Relaxed structures: Im-3m Ta(110) on I4/mmm Sr2TiO4(001)

6 cells of Ta(110) on 3 of Sr2TiO4(001), with [1-1-1] along [1-10]; the film is strained by +2.0% and −3.8% in the plane and +0.9% along its normal. The learned potential PET-MAD placed the film on the substrate, for up to three pairs of terminations. DFT then relaxed up to 6 Å on each side of the interface, with the rest of the substrate held and the rest of the film rigid, and the same atoms of each slab alone.

The strained slab of Im-3m Ta(110) alone (Ta30), relaxed in r2SCAN+rVV10:
30
Lattice="3.8813 3.8813 0 -7.7626 3.8813 0 0 0 22.4" pbc="T T F"
Ta -1.939 1.941 6.587
Ta -5.173 2.587 6.587
Ta 3.235 3.235 6.587
Ta 0.002 3.881 6.587
Ta -3.233 4.529 6.587
Ta -6.467 5.175 6.587
Ta -0.322 1.617 8.84
Ta -3.557 2.264 8.84
Ta 1.618 3.558 8.84
Ta -1.616 4.205 8.84
Ta -4.851 4.851 8.84
Ta -2.91 6.792 8.84
Ta -1.94 1.94 11.201
Ta -5.174 2.587 11.201
Ta 0.001 3.88 11.201
Ta -3.234 4.527 11.201
Ta -6.468 5.174 11.201
Ta -4.527 7.115 11.201
Ta -0.322 1.619 13.579
Ta -3.557 2.265 13.579
Ta 1.618 3.559 13.579
Ta -1.616 4.206 13.579
Ta -4.851 4.853 13.579
Ta -2.91 6.794 13.579
Ta 1.293 1.295 15.806
Ta -1.942 1.942 15.806
Ta -5.176 2.589 15.806
Ta 3.233 3.236 15.806
Ta -0.001 3.883 15.806
Ta -3.236 4.529 15.806
